Relaxed structures from a DFT study of one NH3 molecule in organosilicate glass (SiCOH) with CH2 as a quarter of its bridges (modelled as Si32C16O48H32)

They can include metastable forms, forms that only their symmetry keeps from distorting, and reference structures, such as a clean host or a free molecule. Many lattices were held, and may come from another functional. Learned potentials proposed many of the starting structures, and made any amorphous part.

A cell of the film with one added NH3 (16 C, 35 H, 1 N, 48 O and 32 Si atoms), relaxed in r2SCAN+rVV10:
132
Lattice="11.7516 0.0653 0.281 0.067 12.158 -0.0849 0.2799 -0.0834 11.991" pbc="T T T"
H 5.12 3.33 0.146
H 4.778 8.009 0.113
O 7.226 6.016 0.16
C 4.547 11.653 0.167
H 5.17 0.346 0.316
Si 2.794 6.617 0.543
O 1.986 0.658 0.631
C 4.564 7.107 0.703
Si 8.133 7.225 0.76
C 5.228 4.093 0.93
O 7.25 10.428 0.9
Si 1.692 2.189 1.06
O 0.153 10.887 1.131
O 1.714 7.688 1.156
H 6.083 3.789 1.548
O 2.667 5.258 1.461
O 9.426 6.648 1.55
Si 10.298 11.145 1.562
H 9.367 1.292 1.812
O 0.271 2.228 1.798
H 4.753 7.329 1.758
O 7.169 7.991 1.844
Si 4.22 11.026 1.879
O 2.887 2.721 2.019
Si 3.707 4.129 1.995
O 2.689 10.531 2.003
Si 6.737 9.523 2.148
O 5.151 9.733 2.272
O 9.77 9.854 2.437
Si 1.143 10.739 2.437
C 9.818 0.581 2.517
Si 1.142 7.798 2.676
O 4.49 0.01 3.072
Si 10.034 6.517 3.062
O 11.613 6.886 3.094
O 0.704 9.302 3.086
H 9.059 0.371 3.283
Si 11.319 1.404 3.284
O 4.157 4.442 3.533
O 9.849 4.962 3.521
C 0.758 0.02 3.629
O 7.453 9.904 3.558
O 2.361 7.398 3.665
Si 9.015 9.445 3.818
H 1.702 0.515 3.893
C 9.12 7.642 4.213
H 8.092 7.264 4.294
H 0.426 11.81 4.501
Si 4.615 0.491 4.607
H 0.411 2.795 4.594
O 4.184 2.058 4.655
C 11.106 2.581 4.711
H 4.981 6.767 4.701
Si 4.704 3.569 4.78
O 6.334 3.583 4.815
H 7.059 0.757 4.883
Si 10.144 4.142 4.9
O 9.572 10.335 5.058
Si 2.625 7.087 5.228
H 9.595 7.511 5.195
H 6.556 11.329 5.303
C 6.256 0.243 5.426
O 3.568 11.873 5.448
O 1.807 5.714 5.538
H 10.84 1.979 5.591
C 4.418 6.979 5.621
O 8.763 3.784 5.669
O 10.946 5.206 5.858
H 4.75 7.961 5.982
Si 7.23 3.814 6.187
O 4.245 4.231 6.189
O 2.001 8.245 6.204
H 7.192 6.282 6.421
Si 0.546 5.278 6.458
O 11.196 8.894 6.6
Si 10.146 10.128 6.559
Si 4.855 5.631 6.816
C 6.713 5.443 6.944
O 10.94 11.503 6.928
Si 3.185 0.262 7.035
O 2.057 1.422 6.957
O 0.917 3.812 7.019
Si 6.172 0.839 7.2
Si 0.71 8.274 7.189
H 7.925 9.37 7.31
C 6.957 2.497 7.483
O 4.58 0.859 7.619
Si 0.998 2.384 7.708
C 0.334 6.56 7.777
C 8.803 9.813 7.799
O 2.704 11.199 7.848
H 7.95 2.296 7.915
O 11.272 1.763 7.971
H 7.048 5.474 7.989
O 6.957 11.937 8.15
H 6.377 2.957 8.299
O 4.128 5.856 8.263
Si 10.9 0.244 8.369
O 1.013 9.271 8.439
H 11.088 6.571 8.51
H 9.193 9.045 8.482
H 1.06 6.329 8.569
H 4.724 9.138 8.582
Si 8.262 11.266 8.818
O 9.42 0.188 9.022
Si 1.607 10.706 8.951
O 0.352 11.757 9
O 1.414 2.574 9.245
H 5.597 7.898 9.207
N 5.219 8.821 9.416
H 6.006 9.456 9.546
O 3.73 3.708 9.791
Si 4.022 5.313 9.794
Si 2.653 2.603 10.262
H 2.587 7.216 10.278
O 7.897 10.786 10.333
O 3.364 1.146 10.353
O 5.499 5.506 10.47
H 8.346 7.986 10.495
H 3.18 9.8 10.498
H 1.74 5.704 10.644
C 2.406 10.578 10.589
C 2.704 6.221 10.735
H 9.968 8.176 11.159
H 1.673 10.219 11.323
Si 3.242 12.06 11.342
C 8.901 8.309 11.387
H 5.335 10.8 11.568
O 2.009 3.004 11.697
Si 8.575 10.122 11.657
Si 5.898 5.628 12.068
O 9.935 10.921 12.059

A cell of the film with one added NH3 (16 C, 35 H, 1 N, 48 O and 32 Si atoms), relaxed in r2SCAN+rVV10:
132
Lattice="11.7516 0.0653 0.281 0.067 12.158 -0.0849 0.2799 -0.0834 11.991" pbc="T T T"
H 5.14 3.313 0.15
O 7.239 6.002 0.165
H 4.81 8.005 0.169
C 4.563 11.66 0.175
H 5.157 0.375 0.345
Si 2.797 6.607 0.536
O 1.99 0.643 0.622
C 4.574 7.085 0.721
Si 8.141 7.22 0.76
C 5.241 4.078 0.933
O 7.266 10.42 0.902
Si 1.696 2.174 1.054
O 0.166 10.876 1.129
O 1.727 7.68 1.16
O 2.67 5.238 1.438
H 6.09 3.776 1.561
O 9.431 6.64 1.556
Si 10.31 11.134 1.559
H 9.376 1.28 1.807
O 0.276 2.219 1.793
H 4.753 7.286 1.782
O 7.176 7.983 1.845
Si 4.233 11.021 1.883
O 2.895 2.706 2.006
Si 3.712 4.117 1.986
O 2.701 10.528 2.002
Si 6.749 9.516 2.148
O 5.161 9.724 2.265
O 9.78 9.846 2.437
Si 1.153 10.732 2.438
C 9.827 0.57 2.513
Si 1.151 7.789 2.679
O 4.572 12.16 2.99
Si 10.038 6.517 3.071
O 11.617 6.881 3.091
O 0.717 9.295 3.088
H 9.067 0.358 3.278
Si 11.325 1.397 3.284
O 4.15 4.44 3.524
O 9.857 4.958 3.517
C 0.766 0.015 3.627
O 7.461 9.9 3.559
O 2.361 7.377 3.67
Si 9.024 9.447 3.821
H 1.71 0.512 3.889
C 9.128 7.645 4.221
H 8.098 7.27 4.306
H 0.437 11.805 4.5
Si 4.619 0.491 4.608
O 4.193 2.059 4.644
H 0.416 2.788 4.599
C 11.112 2.577 4.709
H 4.968 6.788 4.707
Si 4.707 3.572 4.772
O 6.336 3.588 4.8
H 7.065 0.738 4.902
Si 10.147 4.137 4.899
O 9.578 10.349 5.053
Si 2.613 7.085 5.241
H 9.604 7.514 5.203
H 6.541 11.32 5.331
C 6.251 0.236 5.441
O 3.56 11.883 5.441
H 10.84 1.972 5.587
O 1.796 5.713 5.56
C 4.407 6.986 5.631
O 8.763 3.773 5.658
O 10.94 5.206 5.857
H 4.73 7.966 6.004
Si 7.23 3.818 6.175
O 4.25 4.233 6.18
O 1.975 8.251 6.194
H 7.189 6.287 6.403
Si 0.528 5.291 6.477
O 11.176 8.909 6.611
Si 10.131 10.144 6.563
Si 4.857 5.633 6.813
O 2.037 1.447 6.922
C 6.717 5.447 6.928
O 10.928 11.516 6.939
Si 3.166 0.286 7.02
O 0.89 3.827 7.049
Si 6.155 0.851 7.209
Si 0.693 8.281 7.192
H 7.89 9.416 7.275
C 6.952 2.506 7.475
O 4.557 0.888 7.609
Si 0.987 2.389 7.708
C 0.305 6.576 7.783
C 8.769 9.834 7.784
O 2.668 11.239 7.838
H 7.948 2.294 7.896
O 11.262 1.768 7.993
H 7.053 5.486 7.973
O 6.929 11.961 8.178
H 6.386 2.973 8.297
O 4.135 5.842 8.262
Si 10.881 0.249 8.385
O 1.011 9.281 8.436
H 11.057 6.589 8.511
H 9.136 9.045 8.455
H 1.006 6.334 8.593
Si 8.235 11.274 8.826
Si 1.592 10.719 8.942
O 9.397 0.198 9.025
O 0.326 11.755 9.024
O 1.43 2.546 9.243
O 3.738 3.708 9.802
Si 4.031 5.314 9.794
Si 2.669 2.595 10.259
H 2.615 7.233 10.273
O 7.903 10.787 10.343
O 3.393 1.147 10.36
H 3.205 9.809 10.442
O 5.506 5.496 10.478
H 8.343 7.977 10.498
H 1.735 5.749 10.62
C 2.429 10.579 10.569
H 10.181 4.604 10.684
C 2.718 6.235 10.726
H 11.627 3.954 11.073
N 11.092 4.823 11.087
H 9.971 8.148 11.151
H 1.721 10.188 11.312
Si 3.261 12.057 11.339
C 8.908 8.298 11.384
H 5.394 10.84 11.572
O 1.998 2.987 11.687
Si 8.586 10.113 11.653
H 10.916 5.034 12.07
Si 5.911 5.612 12.072
O 9.949 10.909 12.056

A cell of the film with one added NH3 (16 C, 35 H, 1 N, 48 O and 32 Si atoms), relaxed in r2SCAN+rVV10:
132
Lattice="11.7516 0.0653 0.281 0.067 12.158 -0.0849 0.2799 -0.0834 11.991" pbc="T T T"
H 5.142 3.314 0.163
O 7.238 6.002 0.159
H 4.807 8.005 0.16
C 4.556 11.672 0.171
H 5.144 0.391 0.343
Si 2.798 6.605 0.542
O 1.983 0.651 0.617
C 4.573 7.088 0.717
Si 8.143 7.224 0.748
C 5.241 4.081 0.944
O 7.261 10.425 0.899
Si 1.694 2.182 1.051
O 0.161 10.882 1.125
O 1.722 7.68 1.151
O 2.671 5.244 1.452
O 9.434 6.645 1.54
H 6.09 3.783 1.573
Si 10.305 11.141 1.556
H 9.38 1.29 1.797
O 0.275 2.224 1.792
H 4.753 7.295 1.777
O 7.171 7.984 1.831
Si 4.229 11.028 1.88
O 2.893 2.708 2.009
Si 3.711 4.118 1.996
O 2.696 10.537 1.999
Si 6.744 9.517 2.142
O 5.156 9.728 2.257
O 9.777 9.855 2.438
Si 1.148 10.736 2.434
C 9.824 0.579 2.506
Si 1.147 7.791 2.672
O 4.504 0.005 3.075
Si 10.036 6.516 3.055
O 11.616 6.881 3.084
O 0.715 9.297 3.08
H 9.059 0.372 3.267
Si 11.322 1.403 3.28
O 4.149 4.442 3.533
O 9.846 4.96 3.51
C 0.756 0.015 3.627
O 7.454 9.896 3.554
O 2.364 7.382 3.659
Si 9.019 9.446 3.817
H 1.698 0.506 3.904
C 9.126 7.643 4.207
H 8.097 7.266 4.289
H 0.413 11.801 4.493
Si 4.619 0.493 4.609
O 4.192 2.062 4.65
H 0.417 2.803 4.58
C 11.112 2.586 4.704
H 4.971 6.797 4.71
Si 4.709 3.574 4.78
O 6.338 3.589 4.805
H 7.063 0.751 4.9
Si 10.145 4.144 4.893
O 9.567 10.344 5.055
Si 2.611 7.085 5.231
H 9.6 7.507 5.189
H 6.549 11.329 5.332
C 6.253 0.245 5.441
O 3.56 11.885 5.442
O 1.8 5.707 5.539
H 10.852 1.985 5.587
C 4.403 6.992 5.631
O 8.768 3.775 5.665
O 10.941 5.218 5.843
H 4.722 7.974 6.005
Si 7.234 3.826 6.178
O 4.255 4.238 6.187
O 1.965 8.249 6.181
H 7.189 6.291 6.374
Si 0.53 5.292 6.461
O 11.166 8.905 6.615
Si 10.122 10.141 6.565
Si 4.862 5.642 6.814
O 2.034 1.443 6.928
C 6.722 5.46 6.919
O 10.922 11.513 6.937
Si 3.167 0.286 7.022
O 0.881 3.822 7.027
Si 6.154 0.858 7.209
Si 0.688 8.276 7.186
H 7.882 9.417 7.281
C 6.953 2.514 7.48
O 4.557 0.894 7.608
Si 0.983 2.392 7.704
C 0.326 6.567 7.778
C 8.762 9.835 7.787
O 2.673 11.236 7.839
H 7.946 2.292 7.901
O 11.255 1.771 7.992
H 7.08 5.519 7.955
O 6.928 11.969 8.176
H 6.387 2.98 8.303
O 4.143 5.848 8.266
Si 10.878 0.249 8.382
O 1.012 9.279 8.43
H 1.076 6.335 8.548
H 11.092 6.538 8.535
H 9.129 9.046 8.459
Si 8.231 11.278 8.826
Si 1.592 10.716 8.938
O 9.395 0.202 9.024
O 0.327 11.755 9.015
H 9.637 3.964 9.059
O 1.419 2.573 9.237
N 9.551 4.754 9.7
O 3.739 3.701 9.79
Si 4.04 5.304 9.792
H 8.603 4.729 10.073
O 3.37 1.144 10.345
Si 2.658 2.6 10.254
H 2.579 7.202 10.269
O 7.896 10.797 10.343
H 3.198 9.807 10.447
H 10.161 4.538 10.489
O 5.512 5.483 10.482
H 8.354 7.978 10.483
H 1.759 5.687 10.638
C 2.421 10.578 10.568
C 2.719 6.213 10.732
H 9.97 8.166 11.146
H 1.711 10.189 11.31
Si 3.251 12.06 11.334
C 8.905 8.306 11.375
Si 8.581 10.118 11.65
H 5.393 10.856 11.569
O 2.009 2.999 11.688
Si 5.91 5.612 12.078
O 9.944 10.913 12.053

A cell of the film with one added NH3 (16 C, 35 H, 1 N, 48 O and 32 Si atoms), relaxed in r2SCAN+rVV10:
132
Lattice="11.7516 0.0653 0.281 0.067 12.158 -0.0849 0.2799 -0.0834 11.991" pbc="T T T"
H 5.12 3.299 0.123
O 7.242 5.98 0.161
H 4.817 7.986 0.151
C 4.556 11.654 0.153
H 5.149 0.369 0.327
H 8.709 4.091 0.375
N 9.219 3.213 0.466
Si 2.803 6.594 0.526
O 1.979 0.631 0.604
C 4.578 7.069 0.706
Si 8.135 7.215 0.741
H 10.108 3.438 0.914
C 5.233 4.054 0.914
O 7.252 10.414 0.895
Si 1.681 2.162 1.034
O 1.73 7.672 1.135
O 0.153 10.863 1.117
O 2.669 5.228 1.427
H 6.086 3.732 1.528
O 9.436 6.64 1.521
Si 10.296 11.122 1.559
H 9.332 1.262 1.846
O 0.255 2.203 1.766
H 4.756 7.273 1.766
O 7.165 7.971 1.824
Si 4.226 11.009 1.86
O 2.876 2.695 1.992
Si 3.706 4.098 1.971
O 2.694 10.515 1.97
Si 6.738 9.503 2.136
O 5.149 9.71 2.248
O 9.772 9.821 2.427
Si 1.15 10.724 2.417
C 9.813 0.541 2.528
Si 1.154 7.784 2.656
Si 10.044 6.504 3.034
O 4.561 12.146 2.969
O 11.621 6.876 3.064
O 0.722 9.287 3.073
H 9.083 0.312 3.317
Si 11.313 1.377 3.266
O 4.145 4.422 3.508
O 9.871 4.94 3.47
O 7.45 9.873 3.55
C 0.774 0.009 3.606
O 2.37 7.369 3.641
Si 9.014 9.419 3.808
H 1.719 0.509 3.857
C 9.125 7.615 4.196
H 8.099 7.231 4.276
H 0.453 11.802 4.484
Si 4.619 0.474 4.587
O 4.19 2.042 4.628
H 0.421 2.784 4.561
C 11.116 2.568 4.685
H 4.981 6.772 4.694
Si 4.705 3.554 4.755
O 6.333 3.574 4.78
H 7.064 0.728 4.868
Si 10.149 4.127 4.859
O 9.561 10.313 5.049
Si 2.622 7.07 5.21
H 9.601 7.479 5.176
H 6.549 11.307 5.3
C 6.256 0.223 5.412
O 3.566 11.862 5.425
O 1.806 5.695 5.521
H 10.852 1.974 5.572
O 8.765 3.777 5.621
C 4.412 6.969 5.614
O 10.943 5.202 5.815
H 4.734 7.949 5.989
Si 7.234 3.804 6.149
O 4.248 4.216 6.164
O 1.98 8.232 6.166
Si 0.534 5.269 6.43
H 7.189 6.271 6.387
O 11.177 8.885 6.597
Si 10.127 10.119 6.553
Si 4.859 5.614 6.797
O 2.048 1.425 6.908
C 6.718 5.428 6.911
O 10.927 11.493 6.917
Si 3.178 0.265 7.005
O 0.888 3.803 6.998
Si 6.166 0.834 7.181
Si 0.701 8.262 7.166
H 7.907 9.368 7.308
C 6.975 2.484 7.444
O 4.57 0.871 7.588
Si 0.993 2.374 7.679
H 7.978 2.26 7.84
C 0.321 6.548 7.751
C 8.784 9.812 7.795
O 2.682 11.216 7.824
O 11.27 1.748 7.967
H 7.056 5.464 7.955
O 6.942 11.943 8.145
O 4.137 5.822 8.248
H 6.434 2.948 8.284
Si 10.888 0.23 8.361
O 1.022 9.256 8.415
H 1.041 6.307 8.545
H 11.072 6.562 8.479
H 9.174 9.046 8.48
Si 8.241 11.265 8.816
Si 1.6 10.697 8.923
O 9.406 0.187 9.009
O 0.334 11.733 8.995
O 1.431 2.564 9.21
O 3.743 3.688 9.796
Si 4.042 5.291 9.78
Si 2.656 2.585 10.241
O 3.366 1.128 10.332
H 2.579 7.194 10.25
O 7.895 10.797 10.334
H 3.193 9.785 10.448
O 5.513 5.484 10.465
H 8.29 7.988 10.485
H 1.761 5.677 10.628
C 2.42 10.561 10.557
C 2.72 6.206 10.715
H 9.934 8.155 11.101
H 1.701 10.182 11.296
Si 3.249 12.044 11.322
C 8.876 8.299 11.361
H 9.72 2.816 11.513
H 5.388 10.838 11.547
Si 8.571 10.116 11.645
O 1.989 2.976 11.67
Si 5.911 5.59 12.063
O 9.94 10.895 12.052

A cell of the film with one added NH3 (16 C, 35 H, 1 N, 48 O and 32 Si atoms), relaxed in r2SCAN+rVV10:
132
Lattice="11.7516 0.0653 0.281 0.067 12.158 -0.0849 0.2799 -0.0834 11.991" pbc="T T T"
Si 5.646 5.746 0.125
H 4.804 8.043 0.181
C 4.512 11.757 0.183
H 5.073 0.495 0.362
O 1.932 0.704 0.631
Si 2.802 6.653 0.586
Si 8.142 7.306 0.732
C 4.575 7.136 0.755
C 5.204 4.1 0.911
O 7.271 10.569 0.904
Si 1.66 2.238 1.065
O 0.142 10.963 1.137
O 1.732 7.742 1.185
H 6.056 3.711 1.477
O 2.668 5.297 1.506
O 9.418 6.732 1.559
Si 10.29 11.239 1.556
H 9.358 1.385 1.817
O 0.249 2.3 1.818
H 4.756 7.366 1.81
O 7.185 8.13 1.78
Si 4.192 11.096 1.884
O 2.873 2.742 2.012
Si 3.702 4.145 2.007
O 2.668 10.579 2.007
Si 6.75 9.643 2.128
O 5.158 9.824 2.245
O 9.758 9.952 2.433
Si 1.122 10.803 2.447
C 9.799 0.665 2.519
Si 1.138 7.862 2.694
O 4.428 0.06 3.103
N 6.721 5.699 3.051
Si 10.032 6.599 3.064
O 11.62 6.932 3.093
O 0.676 9.364 3.087
H 6.839 6.694 3.205
H 9.032 0.446 3.274
Si 11.296 1.475 3.301
O 9.819 5.047 3.537
H 7.486 5.19 3.487
H 5.858 5.401 3.487
C 0.739 0.088 3.64
O 4.108 4.414 3.572
O 7.448 9.974 3.561
O 2.345 7.483 3.704
Si 9.019 9.544 3.821
H 1.682 0.59 3.893
C 9.192 7.755 4.242
H 8.196 7.367 4.489
H 0.419 11.879 4.518
Si 4.528 0.504 4.649
H 0.373 2.889 4.604
O 4.015 2.049 4.724
C 11.073 2.656 4.724
H 4.929 6.861 4.775
H 6.974 0.8 4.894
Si 4.584 3.537 4.852
O 6.21 3.468 4.902
Si 10.084 4.201 4.911
O 9.56 10.444 5.063
H 9.785 7.675 5.163
Si 2.563 7.149 5.271
H 6.485 11.371 5.33
C 6.181 0.285 5.449
O 1.706 5.789 5.533
O 3.506 11.859 5.493
H 10.818 2.054 5.609
O 8.667 3.817 5.602
C 4.346 7.02 5.691
O 10.847 5.254 5.911
H 4.661 7.988 6.104
Si 7.163 3.8 6.213
O 4.135 4.26 6.228
O 1.945 8.302 6.252
H 7.107 6.264 6.383
Si 0.47 5.336 6.478
O 11.151 8.957 6.61
Si 10.117 10.206 6.568
C 6.641 5.437 6.935
Si 4.784 5.648 6.851
O 2.002 1.467 6.968
O 0.869 3.866 7.009
O 10.931 11.562 6.96
Si 3.12 0.296 7.064
Si 6.11 0.87 7.227
Si 0.645 8.33 7.223
H 7.891 9.44 7.29
C 6.948 2.501 7.528
O 4.516 0.908 7.637
Si 0.958 2.447 7.716
C 0.27 6.612 7.806
C 8.764 9.879 7.791
H 7.949 2.261 7.92
O 2.62 11.255 7.888
O 11.232 1.828 8.005
H 6.994 5.5 7.973
O 6.883 11.954 8.163
O 4.089 5.879 8.307
Si 10.852 0.309 8.398
H 6.414 2.967 8.371
H 11.029 6.618 8.548
H 9.15 9.104 8.467
O 0.927 9.326 8.48
H 1.003 6.378 8.591
Si 8.208 11.317 8.819
O 9.352 0.262 8.999
Si 1.529 10.758 8.987
O 0.28 11.816 9.058
O 1.39 2.67 9.243
O 3.73 3.739 9.833
Si 4.018 5.347 9.842
O 3.295 1.182 10.343
Si 2.62 2.657 10.27
H 2.547 7.236 10.318
O 7.885 10.858 10.341
O 5.482 5.553 10.519
H 8.431 8.087 10.473
H 3.155 9.851 10.472
C 2.374 10.614 10.607
H 1.735 5.719 10.711
C 2.694 6.249 10.784
H 10.024 8.303 11.203
Si 3.13 -0.046 11.433
C 8.946 8.408 11.388
H 1.679 10.222 11.361
H 5.372 10.959 11.582
O 1.972 3.055 11.704
Si 8.586 10.217 11.656
O 9.946 11.025 12.046
H 5.283 3.311 12.081
O 7.521 6.035 12.077

A cell of the film with one added NH3 (16 C, 35 H, 1 N, 48 O and 32 Si atoms), relaxed in r2SCAN+rVV10:
132
Lattice="11.7516 0.0653 0.281 0.067 12.158 -0.0849 0.2799 -0.0834 11.991" pbc="T T T"
Si 5.648 5.758 0.108
H 4.806 8.056 0.171
C 4.516 11.757 0.189
H 5.08 0.493 0.369
O 1.935 0.709 0.634
Si 2.806 6.66 0.579
C 4.578 7.146 0.744
Si 8.144 7.31 0.731
C 5.215 4.113 0.898
O 7.272 10.571 0.905
Si 1.669 2.245 1.067
O 0.145 10.97 1.133
O 1.736 7.747 1.181
H 6.072 3.73 1.462
O 2.679 5.302 1.498
O 9.413 6.724 1.559
Si 10.293 11.251 1.551
H 9.373 1.401 1.809
O 0.265 2.311 1.832
H 4.763 7.372 1.798
O 7.189 8.132 1.783
Si 4.195 11.096 1.89
O 2.893 2.746 2.002
Si 3.716 4.153 1.997
O 2.669 10.582 2.011
Si 6.753 9.645 2.13
O 5.16 9.822 2.251
O 9.759 9.964 2.426
Si 1.122 10.806 2.445
C 9.806 0.679 2.513
Si 1.136 7.863 2.688
N 6.747 5.699 3.043
O 4.435 0.059 3.108
Si 10.033 6.599 3.062
O 11.62 6.931 3.083
O 0.672 9.365 3.081
H 6.866 6.69 3.216
H 9.034 0.464 3.264
Si 11.302 1.482 3.306
O 9.823 5.049 3.544
H 7.508 5.182 3.476
H 5.881 5.396 3.471
C 0.737 0.087 3.643
O 4.124 4.422 3.561
O 7.452 9.978 3.562
O 2.338 7.482 3.704
Si 9.026 9.552 3.816
H 1.681 0.584 3.904
C 9.202 7.764 4.24
H 8.209 7.38 4.502
H 0.412 11.875 4.517
H 0.372 2.884 4.624
Si 4.53 0.511 4.652
O 4.017 2.057 4.717
C 11.072 2.657 4.734
Si 4.59 3.544 4.844
H 4.917 6.872 4.765
H 6.977 0.8 4.909
O 6.216 3.471 4.902
Si 10.086 4.204 4.919
O 9.571 10.456 5.054
H 9.805 7.688 5.155
Si 2.556 7.157 5.272
H 6.478 11.376 5.348
C 6.179 0.291 5.462
O 1.704 5.794 5.544
O 3.504 11.87 5.494
H 10.807 2.051 5.613
O 8.67 3.821 5.611
C 4.34 7.033 5.685
O 10.846 5.259 5.918
H 4.657 8.001 6.094
Si 7.163 3.808 6.216
O 4.136 4.272 6.216
O 1.932 8.312 6.246
H 7.105 6.274 6.371
Si 0.467 5.346 6.489
O 11.138 8.97 6.625
Si 10.107 10.22 6.567
Si 4.782 5.659 6.842
C 6.64 5.45 6.928
O 1.986 1.478 6.953
O 0.862 3.879 7.03
O 10.919 11.576 6.964
Si 3.11 0.313 7.06
Si 6.099 0.886 7.238
Si 0.64 8.342 7.227
H 7.86 9.484 7.255
C 6.943 2.515 7.535
O 4.502 0.932 7.636
Si 0.951 2.452 7.721
C 0.262 6.625 7.811
C 8.736 9.897 7.772
H 7.942 2.271 7.928
O 2.61 11.277 7.889
O 11.223 1.837 8.017
H 6.991 5.521 7.966
O 6.862 11.975 8.187
O 4.082 5.886 8.297
Si 10.841 0.318 8.405
H 6.41 2.985 8.377
H 9.101 9.103 8.438
H 11.018 6.635 8.548
O 0.932 9.335 8.482
H 0.99 6.392 8.601
Si 8.193 11.326 8.821
O 9.34 0.269 9.005
Si 1.525 10.771 8.989
O 1.397 2.654 9.246
O 12.02 11.885 9.344
O 3.727 3.748 9.828
Si 4.014 5.356 9.833
Si 2.626 2.66 10.272
H 2.542 7.244 10.313
O 7.88 10.852 10.341
O 3.315 1.192 10.355
O 5.481 5.564 10.505
H 8.462 8.091 10.472
H 3.159 9.864 10.461
C 2.377 10.625 10.606
H 1.735 5.726 10.708
C 2.693 6.257 10.778
H 10.042 8.317 11.224
Si 3.137 -0.04 11.438
C 8.961 8.415 11.395
H 1.688 10.227 11.361
H 5.375 10.958 11.587
O 1.974 3.06 11.705
Si 8.588 10.221 11.657
O 9.943 11.039 12.043
H 5.295 3.321 12.07
O 7.522 6.05 12.06

A cell of the film with one added NH3 (16 C, 35 H, 1 N, 48 O and 32 Si atoms), relaxed in r2SCAN+rVV10:
132
Lattice="11.7516 0.0653 0.281 0.067 12.158 -0.0849 0.2799 -0.0834 11.991" pbc="T T T"
C 4.556 11.712 0.202
H 5.041 0.499 0.388
Si 3.022 6.572 0.405
C 4.807 7.027 0.539
O 1.927 0.563 0.624
Si 8.373 7.183 0.61
C 5.528 4.022 0.767
O 7.244 10.22 0.999
Si 1.753 2.11 1.054
O 2.007 7.623 1.14
O 0.171 10.883 1.123
O 2.894 5.139 1.188
O 9.667 6.596 1.408
H 6.342 3.774 1.461
H 4.992 7.239 1.59
Si 10.321 11.207 1.574
H 9.565 1.412 1.74
O 3.149 2.599 1.728
Si 3.94 4.019 1.722
O 7.398 7.833 1.731
Si 4.285 11.014 1.899
O 0.496 2.237 2.026
O 2.727 10.599 2.058
Si 6.697 9.224 2.24
O 5.126 9.651 2.179
Si 1.155 10.699 2.431
C 9.905 0.678 2.482
O 9.828 9.955 2.502
Si 1.328 7.715 2.613
Si 10.229 6.466 2.94
O 11.833 6.75 2.975
O 0.797 9.194 2.972
O 4.709 12.072 3.066
H 9.068 0.53 3.18
O 4.309 4.385 3.261
Si 11.387 1.386 3.38
O 9.965 4.926 3.441
H 6.063 6.713 3.462
O 7.48 9.745 3.589
C 0.746 12.042 3.638
O 2.5 7.357 3.708
H 4.761 7.701 3.677
N 5.782 7.674 3.659
Si 9.069 9.411 3.816
C 9.355 7.606 4.117
H 1.596 0.269 4.187
H 8.373 7.145 4.289
H 0.179 11.59 4.467
Si 4.665 0.504 4.649
O 4.192 2.066 4.577
Si 4.734 3.579 4.587
H 6.12 7.907 4.588
H 0.39 2.764 4.744
O 6.352 3.545 4.707
C 11.097 2.562 4.794
Si 10.145 4.146 4.865
H 7.101 0.789 5.064
H 9.9 7.497 5.064
O 9.543 10.267 5.116
Si 2.389 7.176 5.319
H 6.546 11.394 5.512
O 3.593 11.906 5.478
C 6.261 0.314 5.587
O 8.728 3.823 5.583
O 1.694 5.735 5.584
H 10.752 1.983 5.662
H 4.649 8.038 5.834
O 4.185 4.41 5.853
O 10.858 5.248 5.854
O 1.404 8.319 5.941
H 7.022 6.357 5.957
Si 7.192 3.899 6.08
C 3.98 7.287 6.25
Si 0.433 5.275 6.491
C 6.633 5.594 6.644
Si 4.763 5.666 6.726
Si 9.86 10.169 6.696
O 1.94 1.408 6.88
Si 3.13 0.318 7.037
O 0.765 3.784 6.989
O 10.754 11.494 7.038
O 10.737 8.856 7.057
H 7.446 10 7.116
H 3.663 7.713 7.215
Si 6.084 1.023 7.324
Si 0.441 8.268 7.255
C 6.862 2.708 7.478
O 4.466 1.03 7.638
H 7.05 5.82 7.635
Si 0.94 2.376 7.702
C 8.343 10.047 7.744
C 0.267 6.52 7.849
H 7.842 2.518 7.948
O 2.671 11.25 7.86
O 11.234 1.73 8.114
H 6.286 3.244 8.248
O 4.185 5.389 8.21
H 8.412 9.085 8.265
O 1.063 9.226 8.412
O 6.763 0.121 8.522
Si 10.819 0.213 8.489
H 1.091 6.315 8.547
H 11.086 6.465 8.694
Si 1.599 10.674 8.947
Si 8.085 11.409 8.977
O 0.308 11.675 9.051
O 9.36 0.193 9.187
O 1.532 2.669 9.156
Si 4.165 5.144 9.791
O 3.837 3.583 10.089
H 2.845 7.196 10.095
O 3.27 1.048 10.342
Si 2.632 2.536 10.305
O 5.683 5.41 10.331
H 8.574 8.045 10.383
H 3.232 9.74 10.426
H 1.908 5.756 10.53
O 7.798 10.819 10.463
C 2.897 6.227 10.611
C 2.438 10.488 10.573
H 10.152 8.373 11.098
C 9.075 8.363 11.308
H 1.736 10.061 11.301
Si 3.224 11.984 11.359
H 5.481 10.964 11.61
O 1.835 2.877 11.677
Si 8.545 10.107 11.737
Si 6.164 5.559 11.9
O 7.765 5.898 11.931
H 5.799 3.165 11.979
H 5.314 7.865 11.975
O 9.875 10.981 12.115
